Relaxed surfaces of MoZn2 (P63/mmc)

Miller indices refer to the conventional cell with roughly a = 4.9 Å, c = 7.9 Å. A slab's termination, or an adsorbate's site, needn't be the most stable one. Unless it was free, the lattice is the bulk crystal's, which may come from another functional.

A (10-10) slab (24 Mo and 48 Zn atoms), relaxed in r2SCAN with the first 28 atoms held:
72
Lattice="9.317 0 0 4.1907 8.3213 0 0 0 27.2762" pbc="T T F"
Zn 4.658 0 11.522
Zn 8.035 2.08 11.522
Zn 2.095 4.161 11.522
Zn 5.472 6.241 11.522
Zn 5.688 2.11 12.248
Zn 4.443 4.131 12.248
Zn 12.442 6.271 12.248
Zn 11.197 8.292 12.248
Mo 0.444 0.274 12.933
Mo 2.933 1.807 12.933
Mo 7.198 4.434 12.933
Mo 9.687 5.967 12.933
Zn 9.724 3.12 12.973
Zn 7.161 7.281 12.973
Mo 5.103 0.274 14.343
Mo 7.591 1.807 14.343
Zn 5.065 3.12 14.303
Mo 2.54 4.434 14.343
Mo 5.028 5.967 14.343
Zn 11.819 7.281 14.303
Zn 10.346 2.11 15.029
Zn 9.101 4.131 15.029
Zn 7.783 6.271 15.029
Zn 6.538 8.292 15.029
Zn 0 0 15.754
Zn 3.377 2.08 15.754
Zn 6.754 4.161 15.754
Zn 10.131 6.241 15.754
Zn 5.845 4.572 7.603
Zn 10.172 7.238 7.603
Zn 8.034 0.418 7.678
Zn 3.58 3.414 7.678
Zn 5.748 1.988 7.759
Zn 3.207 6.162 7.759
Zn 8.282 5.461 8.385
Zn 1.552 1.261 8.458
Mo 8.291 2.753 8.889
Mo 10.697 4.235 8.889
Mo 5.809 6.871 8.903
Mo 8.135 8.304 8.903
Zn 6.41 0.908 9.851
Zn 3.874 5.085 9.851
Mo 3.842 2.266 10.138
Mo 13.132 7.99 10.138
Mo 6.378 3.827 10.164
Mo 10.597 6.426 10.164
Zn 10.318 2.155 10.667
Zn 7.77 6.292 10.693
Zn 2.225 0.169 10.885
Zn 8.986 4.318 10.881
Zn 6.99 0.059 16.534
Zn 5.766 2.047 16.526
Zn 4.37 4.185 16.534
Zn 3.146 6.172 16.526
Mo 8.543 2.398 17.203
Mo 10.9 3.851 17.203
Mo 5.842 6.473 17.166
Mo 8.476 8.095 17.166
Zn 1.722 0.986 17.261
Zn 8.407 5.258 17.261
Mo 3.903 2.226 18.419
Mo 6.245 3.988 18.419
Mo 10.513 6.617 18.419
Mo 13.141 7.916 18.419
Zn 6.658 1.222 18.811
Zn 3.482 5.005 18.811
Zn 10.361 2.086 19.272
Zn 9.09 4.15 19.273
Zn 2.305 0.039 19.466
Zn 7.83 6.194 19.468
Zn 4.785 0.063 19.83
Zn 5.359 6.156 19.83

A (10-10) slab (12 Mo and 24 Zn atoms), relaxed in r2SCAN with the first 12 atoms held:
36
Lattice="4.8868 0 0 0 7.9325 0 0 0 26.5508" pbc="T T F"
Zn 2.443 0 11.522
Zn 2.443 3.966 11.522
Zn 1.187 5.949 12.248
Zn 3.7 5.949 12.248
Mo 0 0.522 12.933
Mo 0 3.445 12.933
Zn 2.443 1.983 12.973
Mo 2.443 4.488 14.343
Zn 0 5.949 14.303
Mo 2.443 7.411 14.343
Zn 1.257 1.983 15.029
Zn 3.63 1.983 15.029
Zn 0 0.027 7.36
Zn 0 3.939 7.36
Zn 1.259 5.949 7.804
Zn 3.628 5.949 7.804
Zn 0 1.983 8.622
Mo 2.443 0.532 8.862
Mo 2.443 3.434 8.862
Zn 2.443 5.949 9.963
Mo 0 4.461 10.135
Mo 0 7.438 10.135
Zn 1.174 1.983 10.793
Zn 3.712 1.983 10.793
Zn 0 0.002 15.73
Zn 0 3.964 15.73
Zn 1.272 5.949 16.507
Zn 3.615 5.949 16.507
Zn 0 1.983 17.214
Mo 2.443 0.486 17.265
Mo 2.443 3.48 17.265
Mo 0 4.478 18.391
Mo 0 7.421 18.391
Zn 2.443 5.949 18.746
Zn 1.215 1.983 19.293
Zn 3.672 1.983 19.293

A (11-20) slab (20 Mo and 40 Zn atoms), relaxed in r2SCAN with the first 24 atoms held:
60
Lattice="7.9325 0 0 0 8.4642 0 0 0 25.6101" pbc="T T F"
Zn 5.949 0.725 10.92
Zn 1.983 7.739 10.92
Zn 1.983 3.507 10.99
Zn 5.949 4.958 10.99
Zn 0 0 12.177
Zn 3.966 0 12.177
Zn 1.983 1.451 12.177
Mo 4.488 2.821 12.177
Mo 7.411 2.821 12.177
Mo 0.522 5.643 12.177
Mo 3.445 5.643 12.177
Zn 5.949 7.013 12.177
Zn 5.949 0.725 13.433
Zn 1.983 3.507 13.364
Zn 5.949 4.958 13.364
Zn 1.983 7.739 13.433
Mo 0.522 1.411 14.62
Mo 3.445 1.411 14.62
Zn 5.949 2.781 14.62
Zn 0 4.232 14.62
Zn 3.966 4.232 14.62
Zn 1.983 5.683 14.62
Mo 4.488 7.053 14.62
Mo 7.411 7.053 14.62
Zn 1.983 1.563 6.926
Zn 5.949 6.901 6.926
Zn 0 0 7.017
Zn 3.966 0 7.017
Mo 4.394 2.586 7.69
Mo 7.505 2.586 7.69
Mo 0.428 5.879 7.69
Mo 3.538 5.879 7.69
Zn 1.983 3.648 8.16
Zn 5.949 4.816 8.16
Zn 5.949 0.563 8.463
Zn 1.983 7.901 8.463
Mo 0.477 1.492 9.652
Mo 3.489 1.492 9.652
Mo 4.444 6.972 9.652
Mo 7.455 6.972 9.652
Zn 5.949 2.771 9.819
Zn 0 4.232 9.768
Zn 3.966 4.232 9.768
Zn 1.983 5.693 9.819
Zn 5.949 0.65 15.856
Zn 1.983 3.399 15.879
Zn 5.949 5.065 15.879
Zn 1.983 7.814 15.856
Mo 4.434 2.861 16.87
Mo 7.465 2.861 16.87
Mo 0.468 5.603 16.87
Mo 3.499 5.603 16.87
Zn 0 0 17.249
Zn 3.966 0 17.249
Zn 1.983 1.509 17.428
Zn 5.949 6.955 17.428
Zn 1.983 3.906 18.262
Zn 5.949 4.558 18.262
Zn 5.949 1.334 18.369
Zn 1.983 7.13 18.369

A (21-30) slab (28 Mo and 56 Zn atoms), relaxed in r2SCAN:
84
Lattice="7.9325 0 0 0 12.9292 0 0 0 25.777" pbc="T T F"
Zn 5.902 11.541 7.28
Zn 5.902 5.556 7.39
Zn 4.472 0.546 7.83
Zn 7.332 0.546 7.83
Zn 1.935 3.103 7.801
Mo 0.333 10.772 8.205
Mo 3.538 10.771 8.205
Zn 1.936 0.002 8.396
Zn 1.935 6.139 8.383
Zn 5.902 2.901 8.645
Zn 3.909 4.551 8.631
Zn 7.894 4.551 8.631
Mo 4.383 7.292 8.7
Mo 7.42 7.292 8.7
Zn 1.935 8.551 8.775
Zn 5.902 9.6 8.778
Mo 0.498 2.014 9.686
Mo 3.373 2.014 9.686
Zn 5.902 5.379 9.948
Mo 4.372 11.938 10.098
Mo 7.432 11.938 10.098
Zn 1.935 4.285 10.227
Zn 1.935 10.744 10.289
Zn 3.903 9.248 10.442
Zn 7.9 9.248 10.442
Zn 5.902 1.304 10.477
Zn 5.902 7.826 10.805
Mo 0.408 6.49 10.873
Mo 3.463 6.49 10.873
Zn 1.935 0.057 10.973
Mo 4.434 3.629 11.459
Mo 7.369 3.629 11.459
Zn 5.902 10.2 11.612
Zn 1.935 8.717 11.772
Zn 1.935 2.397 11.942
Zn 3.932 0.916 12.159
Zn 7.871 0.916 12.16
Zn 5.902 5.997 12.266
Zn 5.902 12.441 12.454
Zn 1.935 4.608 12.622
Mo 0.481 11.054 12.628
Mo 3.39 11.054 12.628
Mo 4.447 8.34 13.149
Mo 7.356 8.34 13.149
Zn 5.902 1.857 13.155
Zn 1.935 6.952 13.323
Zn 1.935 0.468 13.511
Zn 3.905 5.548 13.618
Zn 7.898 5.548 13.618
Zn 5.902 4.067 13.835
Zn 5.902 10.677 14.005
Zn 1.935 9.194 14.165
Mo 0.468 2.835 14.318
Mo 3.403 2.835 14.318
Zn 5.902 6.407 14.804
Mo 4.374 12.903 14.904
Mo 7.429 12.903 14.904
Zn 1.935 11.568 14.972
Zn 1.935 5.161 15.3
Zn 3.934 10.145 15.335
Zn 7.87 10.146 15.335
Zn 5.902 8.65 15.488
Zn 5.902 2.18 15.55
Mo 0.405 7.456 15.679
Mo 3.466 7.456 15.679
Zn 1.935 1.086 15.829
Mo 4.464 4.451 16.091
Mo 7.339 4.451 16.091
Zn 1.935 9.794 16.999
Zn 5.902 10.843 17.002
Zn 3.928 1.914 17.146
Zn 7.875 1.914 17.146
Zn 1.935 3.563 17.132
Mo 0.417 12.102 17.077
Mo 3.454 12.102 17.077
Zn 5.902 0.326 17.394
Zn 5.902 6.462 17.381
Mo 4.299 8.622 17.572
Mo 7.504 8.622 17.572
Zn 0.505 5.919 17.947
Zn 3.366 5.919 17.947
Zn 5.902 3.362 17.976
Zn 1.935 0.909 18.387
Zn 1.935 7.853 18.497

A (11-22) slab (20 Mo and 40 Zn atoms), relaxed in r2SCAN:
60
Lattice="8.4642 0 0 0 9.317 0 0 0 24.9816" pbc="T T F"
Zn 2.775 0.313 7.341
Zn 4.963 8.914 8.038
Zn 0.644 9.126 8.113
Zn 4.226 2.036 8.166
Zn 7.927 4.245 8.16
Zn 3.232 4.57 8.202
Zn 0.21 6.56 8.234
Mo 7.018 1.613 8.41
Mo 5.777 6.231 8.406
Mo 1.441 2.366 8.809
Mo 2.837 7.257 8.811
Zn 5.659 3.769 9.159
Zn 7.037 8.389 9.199
Mo 2.728 0.317 10.182
Mo 1.457 4.972 10.184
Zn 3.554 3.047 10.391
Zn 7.716 3.234 10.386
Zn 4.216 5.435 10.414
Zn 0.692 7.71 10.398
Zn 4.968 7.925 10.351
Zn 0.001 0.748 10.458
Mo 5.729 1.28 10.575
Mo 6.987 5.914 10.562
Zn 1.461 2.501 11.505
Zn 2.774 7.157 11.512
Mo 7.064 8.419 12.244
Mo 5.62 3.757 12.271
Zn 3.511 1.874 12.478
Zn 7.753 1.855 12.527
Zn 0 4.191 12.491
Zn 0.711 6.527 12.455
Zn 4.953 6.507 12.503
Zn 4.232 8.849 12.491
Mo 2.844 4.624 12.71
Mo 1.4 9.279 12.737
Zn 5.691 1.225 13.47
Zn 7.003 5.88 13.477
Mo 1.477 2.467 14.42
Mo 2.735 7.102 14.406
Zn 8.463 7.634 14.524
Zn 3.496 0.457 14.63
Zn 7.772 0.671 14.583
Zn 4.248 2.947 14.567
Zn 0.748 5.148 14.596
Zn 4.91 5.334 14.591
Mo 7.007 3.409 14.797
Mo 5.736 8.064 14.799
Zn 2.805 4.612 15.823
Zn 1.427 9.309 15.783
Mo 5.627 1.125 16.17
Mo 7.023 6.015 16.173
Mo 2.687 2.15 16.576
Mo 1.446 6.768 16.572
Zn 8.255 1.822 16.748
Zn 5.232 3.811 16.78
Zn 0.537 4.136 16.822
Zn 4.238 6.345 16.815
Zn 7.821 8.572 16.868
Zn 3.502 8.785 16.943
Zn 5.689 8.069 17.64

A (10-12) slab (32 Mo and 64 Zn atoms), relaxed in r2SCAN:
96
Lattice="9.7736 0 0 0 11.6003 0 0 0 26.1559" pbc="T T F"
Zn 2.011 4.307 7.097
Zn 0.186 11.091 7.372
Zn 7.234 8.536 7.714
Zn 2.308 8.697 7.75
Zn 8.483 1.631 7.999
Zn 1.223 1.894 7.987
Zn 6.175 2.188 8.044
Zn 3.636 1.774 8.062
Mo 9.253 4.203 8.087
Mo 4.489 4.287 8.135
Zn 1.161 6.476 8.608
Zn 6.088 6.454 8.761
Mo 7.557 10.807 8.858
Mo 2.515 11.01 8.893
Zn 8.537 6.62 9.016
Zn 3.637 6.665 9.035
Mo 4.838 9.106 9.078
Mo 9.67 9.166 9.1
Zn 5.054 0.177 9.371
Mo 2.61 4.056 9.632
Mo 7.433 4.076 9.619
Zn 0.065 0.297 9.77
Zn 0.057 2.677 10.146
Zn 4.939 2.589 10.184
Zn 7.282 8.345 10.23
Zn 2.345 8.359 10.207
Zn 0.103 5.229 10.556
Zn 4.967 5.234 10.604
Mo 2.476 1.277 10.756
Mo 7.363 1.262 10.769
Zn 6.113 10.41 11.135
Zn 1.223 10.356 11.189
Zn 3.763 10.439 11.152
Zn 8.639 10.377 11.249
Mo 4.869 7.869 11.426
Mo 9.746 7.82 11.51
Mo 2.484 6.066 11.781
Mo 7.391 6.06 11.787
Zn 1.277 3.548 12.119
Zn 3.679 3.545 12.103
Zn 6.178 3.544 12.111
Zn 8.57 3.541 12.098
Mo 4.964 1.035 12.429
Mo 0.059 1.039 12.471
Zn 2.497 8.788 12.636
Zn 7.347 8.79 12.651
Zn 0.045 5.417 13.074
Zn 4.932 5.432 13.082
Zn 2.478 11.225 13.066
Zn 7.365 11.224 13.09
Zn 2.46 2.059 13.505
Zn 7.384 2.061 13.52
Mo 0.077 9.814 13.727
Mo 4.946 9.81 13.685
Zn 1.291 7.305 14.045
Zn 6.164 7.301 14.037
Zn 3.683 7.308 14.058
Zn 8.566 7.304 14.053
Mo 2.504 4.789 14.368
Mo 7.37 4.783 14.375
Mo 4.859 3.029 14.646
Mo 9.756 2.98 14.73
Zn 3.752 0.472 14.907
Zn 1.227 0.439 15.021
Zn 8.65 0.41 15.004
Zn 6.11 0.493 14.967
Mo 2.476 9.587 15.387
Mo 7.363 9.572 15.4
Zn 0.081 5.615 15.552
Zn 4.99 5.619 15.6
Zn 2.395 2.504 15.926
Zn 7.232 2.49 15.948
Zn 4.944 8.171 16.01
Zn 0.052 8.26 15.972
Zn 4.952 10.552 16.386
Mo 2.546 6.772 16.537
Mo 7.497 6.793 16.524
Zn 0.168 10.672 16.785
Mo 4.783 1.683 17.056
Mo 9.725 1.743 17.078
Zn 3.65 4.229 17.14
Zn 8.524 4.184 17.121
Mo 2.67 0.042 17.298
Mo 7.401 11.439 17.263
Zn 1.201 4.395 17.395
Zn 6.048 4.373 17.548
Mo 9.376 6.562 18.021
Mo 4.366 6.646 18.069
Zn 1.288 8.661 18.112
Zn 8.522 9.075 18.094
Zn 6.11 8.955 18.169
Zn 3.596 9.218 18.157
Zn 7.195 2.152 18.406
Zn 2.347 2.312 18.442
Zn 5.073 11.358 18.784
Zn 6.898 6.542 19.059

A (10-13) slab (20 Mo and 40 Zn atoms), relaxed in r2SCAN with the first 24 atoms held:
60
Lattice="4.8868 0 0 2.4434 14.9706 0 0 0 25.1843" pbc="T T F"
Mo 2.443 7.778 10.557
Zn 3.7 10.33 10.686
Zn 6.074 10.33 10.686
Mo 4.887 12.916 10.793
Zn 4.887 6.305 10.862
Mo 2.443 14.665 10.931
Zn 1.187 2.28 11.038
Zn 3.7 2.28 11.038
Mo 2.443 4.832 11.167
Zn 4.887 8.586 11.775
Zn 2.443 11.996 11.983
Zn 2.443 0.434 12.191
Mo 4.887 4.189 12.799
Zn 1.257 6.74 12.928
Zn 3.63 6.74 12.928
Mo 2.443 9.326 13.036
Zn 2.443 2.716 13.104
Mo 4.887 11.076 13.173
Zn 3.7 13.662 13.281
Zn 6.074 13.662 13.281
Mo 4.887 1.243 13.409
Zn 2.443 4.997 14.017
Zn 4.887 8.406 14.226
Zn 2.443 11.816 14.434
Zn 2.443 1.265 7.329
Zn 4.887 3.729 7.512
Zn 2.443 7.855 7.808
Zn 3.662 14.024 8.071
Zn 6.112 14.024 8.071
Zn 2.443 10.109 8.445
Zn 1.235 5.849 8.595
Zn 3.652 5.849 8.595
Mo 4.887 11.575 8.688
Mo 4.887 1.469 8.769
Mo 2.443 3.311 8.898
Mo 4.887 8.43 9.078
Zn 2.443 12.349 9.451
Zn 2.443 0.52 9.743
Zn 4.887 4.074 9.979
Zn 1.176 3.114 15.122
Zn 3.711 3.114 15.122
Mo 2.443 0.642 15.159
Mo 4.887 5.638 15.381
Zn 2.443 14.177 15.363
Mo 2.443 7.574 15.505
Zn 3.658 10.095 15.5
Zn 6.115 10.095 15.5
Mo 4.887 12.64 15.719
Zn 4.887 1.411 16.568
Zn 2.443 4.818 16.624
Zn 4.887 8.211 16.821
Mo 2.443 11.972 17.066
Mo 2.443 2.053 17.201
Mo 4.887 4.069 17.307
Mo 2.443 8.979 17.565
Zn 3.699 14.388 17.589
Zn 6.075 14.388 17.589
Zn 4.887 10.702 17.7
Zn 1.226 6.464 18.051
Zn 3.661 6.464 18.051

A (11-21) slab (20 Mo and 40 Zn atoms), relaxed in r2SCAN with the first 21 atoms held:
60
Lattice="8.4642 0 0 4.2321 8.3003 0 0 0 26.2223" pbc="T T F"
Mo 2.821 1.853 11.223
Zn 8.464 2.352 11.376
Mo 5.643 2.851 11.53
Zn 4.958 0.107 11.927
Zn 0.725 0.087 11.994
Zn 9.915 4.247 11.96
Mo 5.643 5.644 12.39
Zn 8.464 6.143 12.544
Mo 11.286 6.641 12.698
Zn 3.507 3.898 13.095
Zn 7.013 8.038 13.128
Zn 7.739 3.877 13.161
Mo 7.053 1.134 13.558
Zn 4.232 1.633 13.712
Mo 1.411 2.131 13.865
Zn 5.683 3.528 14.295
Zn 4.958 7.688 14.262
Zn 9.19 7.668 14.329
Mo 9.875 4.925 14.726
Zn 4.232 5.423 14.879
Mo 7.053 5.922 15.033
Zn 9.936 5.817 7.307
Zn 8.808 1.644 7.353
Zn 8.276 7.451 7.768
Zn 2.721 1.234 8.15
Zn 7.79 4.965 8.133
Mo 5.601 7.196 8.092
Zn 3.554 5.297 8.238
Mo 11.383 7.94 8.344
Zn 4.214 2.974 8.945
Mo 7.014 2.474 9.155
Mo 9.896 3.573 9.308
Zn 5.708 4.875 9.436
Zn 4.906 0.727 9.496
Zn 0.788 0.896 9.622
Mo 9.961 6.349 10.08
Zn 4.249 6.772 10.309
Mo 6.955 7.359 10.29
Zn 7.748 4.698 10.662
Zn 3.542 4.516 10.783
Zn 6.992 0.441 10.859
Zn 11.234 7.339 15.378
Zn 7.778 3.245 15.465
Zn 3.491 3.106 15.553
Mo 2.758 0.458 16.001
Zn 8.482 0.989 16.008
Mo 5.683 1.399 16.221
Zn 5.043 6.938 16.659
Zn 9.12 6.94 16.689
Zn 9.925 2.938 16.858
Mo 5.678 4.288 16.903
Mo 2.846 5.334 17.135
Zn 8.387 4.73 17.4
Mo 11.282 7.99 17.897
Zn 7.498 2.365 17.965
Zn 3.705 2.713 17.995
Zn 6.997 6.588 18.146
Mo 1.603 0.661 18.157
Zn 4.339 0.345 18.401
Zn 4.623 6.171 18.928

A (20-21) slab (20 Mo and 40 Zn atoms), relaxed in r2SCAN with the first 20 atoms held:
60
Lattice="4.8868 0 0 2.4434 16.4198 0 0 0 24.3275" pbc="T T F"
Mo 4.887 6.433 10.429
Zn 2.443 2.741 10.904
Mo 2.443 15.47 11.379
Zn 3.7 8.677 11.736
Zn 6.074 8.677 11.736
Mo 4.887 11.274 11.72
Zn 2.443 0.451 11.795
Zn 2.443 6.574 11.926
Mo 4.887 1.874 12.132
Zn 1.187 4.471 12.116
Zn 3.7 4.471 12.116
Zn 2.443 12.696 12.058
Mo 4.887 14.098 12.473
Zn 2.443 10.406 12.948
Mo 4.887 6.714 13.424
Mo 2.443 2.518 13.764
Zn 2.443 8.116 13.839
Zn 3.7 16.341 13.781
Zn 6.074 16.341 13.781
Zn 2.443 14.238 13.971
Zn 4.887 1.552 7.505
Zn 3.616 9.702 7.543
Zn 6.157 9.702 7.543
Mo 2.443 0.219 7.577
Zn 4.887 13.939 7.653
Zn 1.223 5.337 7.883
Zn 3.664 5.337 7.883
Zn 4.887 7.546 7.902
Mo 2.443 12.347 7.954
Mo 2.443 2.86 8.255
Mo 2.443 15.219 8.459
Zn 4.887 11.573 8.662
Mo 2.443 7.773 9.402
Zn 1.159 1.019 9.712
Zn 3.728 1.019 9.712
Mo 4.887 3.559 9.692
Zn 4.887 9.256 9.724
Zn 4.887 15.333 9.883
Zn 2.443 5.076 9.963
Mo 2.443 10.723 9.979
Zn 3.657 13.253 10.087
Zn 6.117 13.253 10.087
Zn 4.887 3.929 14.131
Mo 4.887 9.601 14.062
Zn 3.73 12.128 14.166
Zn 6.044 12.128 14.166
Mo 2.443 5.414 14.429
Zn 4.887 1.617 15.12
Mo 4.887 14.395 15.385
Mo 2.443 10.316 15.665
Mo 2.443 0.898 15.881
Zn 1.249 7.646 15.921
Zn 3.638 7.646 15.921
Zn 4.887 5.539 15.992
Zn 2.443 15.69 16.173
Zn 1.275 3.42 16.328
Zn 3.612 3.42 16.328
Mo 2.443 12.994 16.278
Zn 4.887 11.923 16.495
Zn 4.887 9.567 16.808

A (10-11) slab (24 Mo and 48 Zn atoms), relaxed in r2SCAN with the first 26 atoms held:
72
Lattice="9.317 0 0 -2.5631 9.4315 0 0 0 25.7817" pbc="T T F"
Zn 6.754 1.835 11.024
Zn 5.472 6.551 11.024
Zn -0.216 1.171 11.317
Zn -0.875 3.596 11.317
Zn -1.497 5.887 11.317
Zn -2.156 8.312 11.317
Mo 2.54 0.69 11.892
Mo 1.258 5.406 11.892
Zn 3.161 3.391 12.544
Mo 5.916 4.14 12.514
Zn 1.88 8.107 12.544
Mo 4.635 8.856 12.514
Zn 0.814 2.753 12.891
Zn -0.468 7.469 12.891
Zn 7.783 2.115 13.238
Zn 6.502 6.831 13.238
Mo 5.028 1.366 13.268
Mo 3.747 6.082 13.268
Mo 0.37 0.1 13.89
Mo -0.912 4.816 13.89
Zn 2.502 1.91 14.464
Zn 1.843 4.335 14.464
Zn 1.221 6.626 14.464
Zn 0.562 9.051 14.464
Zn 4.191 3.671 14.758
Zn 2.909 8.387 14.758
Zn 1.469 1.695 7.437
Zn -0.388 8.688 7.422
Zn 6.428 9.316 7.446
Zn 0.95 3.994 7.535
Zn 0.332 6.454 7.486
Zn 5.905 1.592 8.528
Mo 3.838 3.606 8.477
Mo 2.312 8.182 8.451
Zn 4.568 6.33 8.558
Zn 3.458 0.964 8.85
Mo 8.493 2.219 8.933
Mo 7.116 7.088 8.93
Zn 2.087 5.597 9.095
Zn -0.514 4.944 9.276
Zn 1.123 0.291 9.522
Mo 6.16 4.212 9.617
Mo 5.033 8.963 9.599
Mo 1.704 2.98 10.097
Mo 0.439 7.704 10.078
Zn 5.05 0.101 10.715
Zn 4.386 2.443 10.747
Zn 3.142 7.199 10.745
Zn 3.763 4.821 10.778
Zn 6.521 3.023 15.036
Zn 5.9 5.401 15.004
Zn 5.277 7.779 15.034
Zn 7.176 0.69 15.067
Mo -0.093 2.518 15.704
Mo -1.358 7.242 15.685
Mo 4.63 1.26 16.183
Mo 3.503 6.01 16.164
Zn 1.786 0.499 16.26
Zn 0.86 5.278 16.506
Zn 7.576 4.625 16.687
Mo 1.17 8.004 16.849
Mo 2.547 3.134 16.852
Zn 6.205 9.258 16.932
Zn 5.095 3.892 17.224
Mo 7.351 2.04 17.33
Mo 5.825 6.616 17.305
Zn 3.758 8.63 17.253
Zn -0.604 6.228 18.247
Zn 3.235 0.906 18.336
Zn 0.014 3.769 18.295
Zn -1.123 8.527 18.345
Zn 0.734 1.534 18.359

A (11-23) slab (24 Mo and 48 Zn atoms), relaxed in r2SCAN with the first 28 atoms held:
72
Lattice="8.4642 0 0 4.2321 10.8008 0 0 0 24.9931" pbc="T T F"
Zn 8.464 8.739 10.525
Zn 3.507 0.247 10.948
Mo 5.643 9.122 10.879
Zn 7.739 0.2 10.999
Zn 2.781 5.624 10.974
Mo 5.643 2.126 11.068
Zn 8.464 2.509 11.422
Mo 2.821 2.893 11.776
Zn 9.19 4.819 11.845
Zn 4.958 4.771 11.896
Zn 9.915 10.195 11.871
Mo 7.053 6.698 11.965
Zn 4.232 7.081 12.32
Mo 9.875 7.464 12.674
Zn 11.971 9.39 12.743
Zn 7.013 3.966 12.768
Zn 7.739 9.343 12.794
Mo 1.411 0.468 12.863
Zn 4.232 0.851 13.217
Mo 7.053 1.234 13.571
Zn 4.958 3.16 13.64
Zn 9.19 3.113 13.691
Zn 5.683 8.537 13.665
Mo 2.821 5.039 13.76
Zn 8.464 5.422 14.114
Mo 5.643 5.806 14.468
Zn 7.739 7.732 14.537
Zn 2.781 2.308 14.563
Zn 7.768 3.591 7.23
Zn 3.358 3.898 7.32
Zn 11.2 8.938 7.416
Mo 1.43 2.028 7.612
Zn 8.653 5.772 7.712
Mo 5.768 5.27 7.84
Zn 5.576 2.624 7.917
Zn 4.942 8.058 7.975
Zn 9.057 8.31 8.069
Mo 2.813 6.371 8.409
Zn 4.272 10.439 8.535
Mo 6.906 9.977 8.701
Zn 3.61 1.722 9.008
Zn 7.009 7.317 9.017
Zn 7.611 1.934 9.08
Mo 9.876 10.691 9.232
Mo 9.869 3.717 9.276
Zn 4.206 4.091 9.656
Mo 6.941 4.602 9.913
Zn 4.962 6.575 10.037
Zn 1.447 1.08 10.106
Zn 9.135 6.422 10.068
Mo 11.242 8.313 10.179
Zn 3.468 7.566 14.61
Mo 9.935 9.56 14.734
Zn 4.208 9.975 15.022
Zn 0.626 1.46 15.404
Mo 7.012 10.453 15.39
Mo 7.106 3.395 15.461
Zn 5.019 1.454 15.573
Zn 9.884 6.795 15.621
Mo 9.93 4.041 16.03
Zn 4.163 3.787 16.055
Mo 5.627 7.775 16.234
Zn 7.811 5.84 16.566
Zn 7.025 0.728 16.733
Zn 3.468 6.135 16.706
Mo 11.06 8.889 16.811
Zn 8.242 8.342 16.908
Mo 2.659 1.604 17.035
Zn 5.663 5.244 17.255
Zn 9.017 10.567 17.347
Zn 5.074 10.354 17.356
Zn 8.592 2.495 17.677
